Relaxed structures: Pna21 ZnSiN2(010) on Pca21 ZrO2(100)

1 cell of ZnSiN2(010) on 1 of ZrO2(100), with [001] along [010]; the film is strained by +0.9% and −2.7% in the plane and +0.9% along its normal. The learned potential PET-MAD placed the film on the substrate, for up to three pairs of terminations. DFT then relaxed up to 6 Å on each side of the interface, with the rest of the substrate held and the rest of the film rigid, and the same atoms of each slab alone.

The interface (24 N, 28 O, 12 Si, 12 Zn and 14 Zr atoms), relaxed in r2SCAN+rVV10:
90
Lattice="5.0641 0 0 0 5.0854 0 0 0 50.4" pbc="T T F"
O 0.026 3.837 6.98
O 2.509 1.144 7.162
Zr 1.216 2.555 7.929
Zr 3.831 5.036 8.085
O 2.74 3.485 8.785
O 0.097 1.267 9.041
O 0.111 3.8 9.578
O 2.765 0.863 9.907
Zr 3.851 2.543 10.526
Zr 1.19 5.065 10.814
O 2.205 3.311 11.409
O 4.886 1.264 11.828
O 4.88 3.803 12.149
O 2.175 0.709 12.62
Zr 1.179 2.551 13.156
Zr 3.885 0.008 13.481
O 2.889 3.252 14.017
O 0.195 1.272 14.544
O 0.195 3.814 14.729
O 2.889 0.709 15.256
Zr 3.885 2.551 15.792
Zr 1.179 0.008 16.116
O 2.175 3.252 16.653
O 4.869 1.272 17.18
O 4.869 3.814 17.364
O 2.175 0.709 17.892
Zr 1.179 2.551 18.428
Zr 3.885 0.008 18.752
O 2.889 3.252 19.288
O 0.191 1.27 19.823
O 0.217 3.806 19.972
O 2.866 0.748 20.503
Zr 3.893 2.522 21.045
Zr 1.16 0.021 21.398
O 2.372 3.506 22.077
O 4.871 1.208 22.508
O 4.933 3.704 22.472
O 2.207 0.837 23.107
Zr 1.15 2.518 23.74
Zr 3.669 4.725 23.797
O 3.062 2.949 24.46
O 0.558 4.415 24.709
N 0.663 1.822 25.697
N 2.927 0.142 26.013
Si 1.165 0.216 25.967
Zn 3.757 2 26
Zn 1.16 2.775 27.431
N 0.381 4.643 27.357
Si 3.698 4.578 27.455
N 3.184 2.938 27.661
N 3.197 0.388 28.867
Zn 1.166 0.269 29.061
Si 3.689 2.038 29.062
N 0.363 2.13 29.215
N 2.894 2.679 30.461
Si 1.153 2.776 30.614
Zn 3.691 4.542 30.625
N 0.662 4.428 30.792
N 0.665 1.886 32.03
Si 1.154 0.234 32.202
Zn 3.691 1.992 32.19
N 2.891 0.134 32.37
N 0.36 4.673 33.601
Zn 1.162 2.814 33.781
Si 3.687 4.573 33.768
N 3.198 2.921 33.939
N 3.197 0.378 35.182
Zn 1.161 0.271 35.342
Si 3.687 2.03 35.353
N 0.361 2.13 35.519
N 2.892 2.677 36.752
Si 1.155 2.776 36.918
Zn 3.691 4.535 36.931
N 0.664 4.428 37.091
N 0.665 1.886 38.331
Si 1.157 0.234 38.505
Zn 3.693 1.994 38.481
N 2.897 0.136 38.662
N 0.37 4.684 39.911
Zn 1.166 2.827 40.038
Si 3.692 4.58 40.061
N 3.204 2.92 40.221
N 3.194 0.38 41.479
Zn 1.171 0.314 41.712
Si 3.667 2.026 41.654
N 0.347 2.119 41.818
Si 1.242 3.057 42.921
N 2.869 2.714 43.011
Zn 3.827 4.434 43.142
N 0.639 4.494 43.442

The strained slab of Pna21 ZnSiN2(010) alone (24 N, 12 Si and 12 Zn atoms), relaxed in r2SCAN+rVV10:
48
Lattice="5.0641 0 0 0 5.0854 0 0 0 32" pbc="T T F"
N 0.638 1.949 7.11
Zn 3.821 1.893 7.412
N 2.864 0.165 7.541
Si 1.235 0.507 7.619
N 0.341 4.654 8.732
Zn 1.163 2.843 8.85
Si 3.66 4.559 8.896
N 3.184 2.912 9.077
N 3.199 0.364 10.334
Zn 1.16 0.269 10.516
Si 3.684 2.023 10.495
N 0.36 2.127 10.648
N 2.889 2.667 11.894
Si 1.149 2.765 12.051
Zn 3.687 4.526 12.075
N 0.657 4.418 12.231
N 0.661 1.877 13.47
Si 1.149 0.225 13.641
Zn 3.687 1.982 13.629
N 2.887 0.124 13.809
N 0.356 4.663 15.04
Zn 1.157 2.805 15.22
Si 3.682 4.564 15.208
N 3.194 2.911 15.379
N 3.193 0.368 16.622
Zn 1.157 0.262 16.781
Si 3.682 2.021 16.793
N 0.356 2.121 16.958
N 2.888 2.668 18.192
Si 1.15 2.767 18.358
Zn 3.687 4.526 18.37
N 0.66 4.418 18.531
N 0.661 1.877 19.771
Si 1.153 0.225 19.945
Zn 3.689 1.985 19.921
N 2.893 0.127 20.101
N 0.365 4.674 21.35
Zn 1.162 2.818 21.477
Si 3.688 4.571 21.501
N 3.2 2.911 21.66
N 3.19 0.371 22.918
Si 3.663 2.016 23.093
Zn 1.166 0.304 23.151
N 0.342 2.11 23.258
Si 1.237 3.048 24.361
N 2.864 2.705 24.45
Zn 3.823 4.424 24.581
N 0.634 4.484 24.881

The interface (24 N, 28 O, 12 Si, 12 Zn and 14 Zr atoms), relaxed in r2SCAN+rVV10:
90
Lattice="5.0641 0 0 0 5.0854 0 0 0 50.4" pbc="T T F"
O 0.026 3.837 6.94
O 2.509 1.144 7.123
Zr 1.216 2.555 7.89
Zr 3.831 5.036 8.046
O 2.74 3.485 8.745
O 0.097 1.267 9.001
O 0.111 3.8 9.538
O 2.765 0.863 9.867
Zr 3.851 2.543 10.487
Zr 1.19 5.065 10.774
O 2.205 3.311 11.37
O 4.886 1.264 11.788
O 4.88 3.803 12.109
O 2.175 0.709 12.58
Zr 1.179 2.551 13.117
Zr 3.885 0.008 13.441
O 2.889 3.252 13.977
O 0.195 1.272 14.504
O 0.195 3.814 14.689
O 2.889 0.709 15.216
Zr 3.885 2.551 15.752
Zr 1.179 0.008 16.077
O 2.175 3.252 16.613
O 4.869 1.272 17.14
O 4.869 3.814 17.325
O 2.175 0.709 17.852
Zr 1.179 2.551 18.388
Zr 3.885 0.008 18.713
O 2.889 3.252 19.249
O 0.194 1.262 19.743
O 0.191 3.806 20.001
O 2.878 0.737 20.476
Zr 3.871 2.547 21.033
Zr 1.203 5.082 21.348
O 2.264 3.337 21.982
O 4.906 1.277 22.328
O 4.937 3.804 22.684
O 2.238 0.773 23.096
Zr 1.126 2.472 23.775
Zr 3.857 5.067 23.879
O 3.026 2.992 24.569
O 0.273 0.931 24.754
N 0.361 3.307 25.716
Si 3.741 3.316 26.04
Zn 1.218 5.022 26.129
N 3.195 4.972 26.139
N 3.175 2.415 27.378
Zn 1.134 2.553 27.458
Si 3.689 0.774 27.55
N 0.349 0.711 27.766
N 2.888 0.132 28.953
Si 1.149 0.036 29.136
Zn 3.688 3.36 29.136
N 0.66 3.463 29.274
N 0.663 0.922 30.55
Zn 3.69 0.818 30.689
Si 1.149 2.578 30.696
N 2.889 2.679 30.865
N 0.358 3.225 32.098
Si 3.684 3.325 32.265
Zn 1.159 5.083 32.278
N 3.196 4.977 32.436
N 3.195 2.435 33.679
Zn 1.159 2.541 33.839
Si 3.685 0.782 33.85
N 0.358 0.682 34.016
N 2.89 0.135 35.249
Si 1.153 0.036 35.415
Zn 3.689 3.363 35.428
N 0.662 3.47 35.588
N 0.663 0.926 36.828
Zn 3.689 0.821 36.988
Si 1.152 2.578 37
N 2.889 2.679 37.168
N 0.358 3.225 38.399
Si 3.682 3.325 38.568
Zn 1.161 5.081 38.567
N 3.196 4.979 38.727
N 3.2 2.441 39.987
Si 3.686 0.783 40.14
Zn 1.164 2.519 40.096
N 0.365 0.662 40.303
N 2.894 0.14 41.544
Si 1.159 0.026 41.722
Zn 3.696 3.403 41.792
N 0.645 3.468 41.89
Si 1.383 2.414 43.008
N 0.648 0.908 43.114
Zn 3.797 1.02 43.183
N 2.919 2.692 43.486

The strained slab of Pna21 ZnSiN2(010) alone (24 N, 12 Si and 12 Zn atoms), relaxed in r2SCAN+rVV10:
48
Lattice="5.0641 0 0 0 5.0854 0 0 0 30.72" pbc="T T F"
N 0.392 3.229 6.504
Zn 1.25 4.916 6.796
N 3.175 5.005 6.871
Si 3.913 3.503 6.967
N 3.174 2.454 8.094
Zn 1.16 2.516 8.194
Si 3.683 0.808 8.26
N 0.351 0.693 8.448
N 2.888 0.173 9.683
Si 1.147 0.05 9.849
Zn 3.687 3.401 9.893
N 0.661 3.477 10.005
N 0.655 0.939 11.264
Zn 3.685 0.839 11.419
Si 1.142 2.594 11.424
N 2.882 2.697 11.596
N 0.352 3.242 12.826
Zn 1.153 0.015 13.006
Si 3.678 3.342 12.993
N 3.19 4.995 13.164
N 3.189 2.452 14.408
Si 3.679 0.8 14.579
Zn 1.153 2.559 14.567
N 0.352 0.699 14.744
N 2.884 0.153 15.977
Si 1.147 0.054 16.144
Zn 3.683 3.38 16.156
N 0.656 3.487 16.317
N 0.657 0.943 17.557
Zn 3.683 0.838 17.716
Si 1.146 2.595 17.728
N 2.883 2.696 17.896
N 0.352 3.242 19.128
Zn 1.155 0.013 19.296
Si 3.676 3.342 19.296
N 3.19 4.996 19.455
N 3.194 2.458 20.715
Zn 1.158 2.537 20.825
Si 3.68 0.801 20.868
N 0.359 0.679 21.032
N 2.888 0.158 22.272
Si 1.153 0.043 22.451
Zn 3.69 3.42 22.52
N 0.639 3.485 22.618
Si 1.377 2.431 23.737
N 0.642 0.926 23.843
Zn 3.791 1.038 23.912
N 2.913 2.709 24.214
